Relaxed structures from a DFT study of these cases:
- Sb in place of one Si atom 0.6 Å below the Ni-terminated δ-Ni2Si(100) surface; axes b < a < c
- Sb in place of one Si atom 3.1 Å below the Ni-terminated δ-Ni2Si(100) surface; axes b < a < c
- Sb in place of one Si atom 3.5 Å below the Ni-terminated δ-Ni2Si(100) surface; axes b < a < c

They can include metastable forms, forms that only their symmetry keeps from distorting, and reference structures, such as a clean host or a free molecule. Many lattices were held, and may come from another functional. Learned potentials proposed many of the starting structures, and made any amorphous part.

A slab (40 Ni, 1 Sb and 19 Si atoms), relaxed in rev-vdW-DF2 with the first 24 atoms held:
60
Lattice="7.9554 0 0 -3.4654 6.5672 0 0 0 25.6" pbc="T T F"
Ni 0.833 1.489 5.5
Ni -0.9 4.773 5.5
Ni 3.056 2.662 6.145
Ni 1.323 5.945 6.145
Si 6.811 0.446 6.372
Si 5.078 3.729 6.372
Si 2.833 0.446 6.732
Si 1.101 3.729 6.732
Ni -0.922 2.662 6.958
Ni -2.655 5.945 6.958
Ni 4.811 1.489 7.603
Ni 3.078 4.773 7.603
Ni 1.412 1.794 8.006
Ni -0.321 5.078 8.006
Ni 7.145 0.622 8.652
Ni 5.412 3.905 8.652
Si 3.39 2.838 8.878
Si 1.657 6.122 8.878
Si -0.588 2.838 9.238
Si -2.321 6.122 9.238
Ni 3.167 0.622 9.464
Ni 1.434 3.905 9.464
Ni 5.39 1.794 10.109
Ni 3.657 5.078 10.109
Ni 0.819 1.482 10.53
Ni -0.909 4.768 10.528
Ni 1.319 5.943 11.12
Ni 3.055 2.661 11.153
Si 6.812 0.446 11.394
Si 5.079 3.73 11.385
Si 2.832 0.438 11.751
Si 1.093 3.732 11.751
Ni -0.919 2.671 12.025
Ni -2.645 5.944 12.026
Ni 4.814 1.451 12.584
Ni 3.049 4.797 12.584
Ni 1.389 1.783 13.013
Ni -0.325 5.076 13.026
Ni 5.421 3.911 13.642
Ni 7.141 0.621 13.65
Si 3.391 2.84 13.832
Si 1.682 6.135 14.004
Ni 3.136 0.593 14.44
Si -0.642 2.801 14.352
Ni 1.393 3.898 14.441
Si -2.383 6.099 14.353
Ni 5.309 1.791 15.034
Ni 3.608 5.015 15.034
Ni 0.902 1.527 15.509
Ni -0.835 4.807 15.585
Ni 2.99 2.628 16.03
Ni 1.359 5.966 16.251
Si 5.029 3.705 16.585
Ni -0.947 2.602 16.737
Ni -2.718 5.96 16.738
Si 2.793 0.437 16.767
Si 1.069 3.702 16.767
Ni 4.65 1.6 17.439
Ni 3.078 4.579 17.439
Sb 6.749 0.414 17.917

A slab (40 Ni, 1 Sb and 19 Si atoms), relaxed in rev-vdW-DF2 with the first 24 atoms held:
60
Lattice="7.9554 0 0 -3.4654 6.5672 0 0 0 25.6" pbc="T T F"
Ni 0.833 1.489 5.5
Ni -0.9 4.773 5.5
Ni 3.056 2.662 6.145
Ni 1.323 5.945 6.145
Si 6.811 0.446 6.372
Si 5.078 3.729 6.372
Si 2.833 0.446 6.732
Si 1.101 3.729 6.732
Ni -0.922 2.662 6.958
Ni -2.655 5.945 6.958
Ni 4.811 1.489 7.603
Ni 3.078 4.773 7.603
Ni 1.412 1.794 8.006
Ni -0.321 5.078 8.006
Ni 7.145 0.622 8.652
Ni 5.412 3.905 8.652
Si 3.39 2.838 8.878
Si 1.657 6.122 8.878
Si -0.588 2.838 9.238
Si -2.321 6.122 9.238
Ni 3.167 0.622 9.464
Ni 1.434 3.905 9.464
Ni 5.39 1.794 10.109
Ni 3.657 5.078 10.109
Ni 0.85 1.512 10.527
Ni -0.871 4.775 10.527
Ni 3.077 2.674 11.141
Ni 1.346 5.956 11.142
Si 6.821 0.469 11.346
Si 5.102 3.724 11.347
Si 2.849 0.454 11.744
Si 1.12 3.739 11.744
Ni -2.649 5.948 11.901
Ni -0.886 2.681 12.015
Ni 4.795 1.481 12.617
Ni 3.073 4.77 12.625
Ni 1.467 1.85 13.052
Ni -0.245 5.093 13.051
Ni 7.08 0.696 13.583
Ni 5.436 3.812 13.583
Si 3.423 2.873 14
Si 1.704 6.13 14
Si -0.589 2.838 14.395
Sb -2.346 6.11 14.408
Ni 3.271 0.677 14.576
Ni 1.416 3.896 14.562
Ni 3.551 5.023 15.15
Ni 5.423 1.814 15.154
Ni 0.928 1.622 15.782
Ni -0.734 4.779 15.779
Ni 3.107 2.688 16.241
Ni 1.375 5.974 16.24
Si 2.878 0.469 16.909
Ni -0.923 2.664 16.9
Si 1.149 3.756 16.913
Si 6.777 0.428 17.044
Si 5.041 3.711 17.044
Ni -2.638 5.953 16.971
Ni 4.817 1.492 17.565
Ni 3.087 4.779 17.58

A slab (40 Ni, 1 Sb and 19 Si atoms), relaxed in rev-vdW-DF2 with the first 24 atoms held:
60
Lattice="7.9554 0 0 -3.4654 6.5672 0 0 0 25.6" pbc="T T F"
Ni 0.833 1.489 5.5
Ni -0.9 4.773 5.5
Ni 3.056 2.662 6.145
Ni 1.323 5.945 6.145
Si 6.811 0.446 6.372
Si 5.078 3.729 6.372
Si 2.833 0.446 6.732
Si 1.101 3.729 6.732
Ni -0.922 2.662 6.958
Ni -2.655 5.945 6.958
Ni 4.811 1.489 7.603
Ni 3.078 4.773 7.603
Ni 1.412 1.794 8.006
Ni -0.321 5.078 8.006
Ni 7.145 0.622 8.652
Ni 5.412 3.905 8.652
Si 3.39 2.838 8.878
Si 1.657 6.122 8.878
Si -0.588 2.838 9.238
Si -2.321 6.122 9.238
Ni 3.167 0.622 9.464
Ni 1.434 3.905 9.464
Ni 5.39 1.794 10.109
Ni 3.657 5.078 10.109
Ni 0.811 1.477 10.541
Ni -0.91 4.767 10.544
Ni 3.04 2.654 11.11
Ni 1.327 5.948 11.143
Si 6.813 0.447 11.407
Si 5.076 3.728 11.383
Si 2.816 0.436 11.738
Si 1.082 3.721 11.738
Ni -0.915 2.665 12.049
Ni -2.648 5.949 12.048
Ni 4.741 1.556 12.579
Ni 3.093 4.678 12.579
Ni 1.449 1.815 13.041
Ni -0.368 5.054 13.056
Ni 5.412 3.907 13.631
Ni 7.251 0.679 13.666
Si 3.393 2.84 14.024
Sb 1.678 6.134 14.106
Si -0.668 2.823 14.401
Si -2.379 6.067 14.401
Ni 3.017 0.64 14.654
Ni 1.364 3.773 14.653
Ni 3.706 4.932 15.15
Ni 5.294 1.92 15.15
Ni 0.836 1.492 15.656
Ni -0.918 4.765 15.671
Ni 2.99 2.629 16.264
Ni 1.16 5.862 16.491
Ni -0.977 2.594 16.859
Ni -2.743 5.941 16.859
Si 2.725 0.469 16.99
Si 1.057 3.63 16.989
Si 4.986 3.683 16.953
Si 6.656 0.366 17.145
Ni 4.722 1.489 17.576
Ni 3.027 4.703 17.575

A slab (40 Ni, 1 Sb and 19 Si atoms), relaxed in rev-vdW-DF2 with the first 24 atoms held:
60
Lattice="7.9554 0 0 -3.4654 6.5672 0 0 0 25.6" pbc="T T F"
Ni 0.833 1.489 5.5
Ni -0.9 4.773 5.5
Ni 3.056 2.662 6.145
Ni 1.323 5.945 6.145
Si 6.811 0.446 6.372
Si 5.078 3.729 6.372
Si 2.833 0.446 6.732
Si 1.101 3.729 6.732
Ni -0.922 2.662 6.958
Ni -2.655 5.945 6.958
Ni 4.811 1.489 7.603
Ni 3.078 4.773 7.603
Ni 1.412 1.794 8.006
Ni -0.321 5.078 8.006
Ni 7.145 0.622 8.652
Ni 5.412 3.905 8.652
Si 3.39 2.838 8.878
Si 1.657 6.122 8.878
Si -0.588 2.838 9.238
Si -2.321 6.122 9.238
Ni 3.167 0.622 9.464
Ni 1.434 3.905 9.464
Ni 5.39 1.794 10.109
Ni 3.657 5.078 10.109
Ni 0.817 1.481 10.508
Ni -0.881 4.783 10.528
Ni 1.336 5.952 11.1
Ni 3.056 2.662 11.169
Si 5.085 3.733 11.336
Si 6.809 0.445 11.458
Si 2.875 0.439 11.783
Si 1.119 3.768 11.783
Ni -0.9 2.679 11.992
Ni -2.628 5.954 11.992
Ni 4.855 1.433 12.595
Ni 3.057 4.841 12.595
Ni 1.332 1.753 12.943
Ni -0.284 5.098 13.056
Ni 5.504 3.954 13.531
Ni 7.143 0.622 13.725
Si 3.426 2.857 13.745
Si -0.635 2.823 14.349
Si -2.361 6.092 14.349
Ni 3.042 0.692 14.388
Ni 1.422 3.765 14.388
Sb 1.68 6.136 14.849
Ni 5.264 2.068 15.042
Ni 3.81 4.821 15.042
Ni 0.929 1.54 15.478
Ni -0.883 4.783 15.668
Ni 3.033 2.651 16.024
Si 2.673 0.556 16.843
Ni -0.924 2.415 16.796
Si 1.101 3.536 16.843
Si 5.135 3.76 16.788
Ni -2.861 6.085 16.796
Ni 0.95 5.75 17.285
Ni 4.688 1.627 17.47
Ni 3.122 4.595 17.47
Si 6.489 0.277 17.592
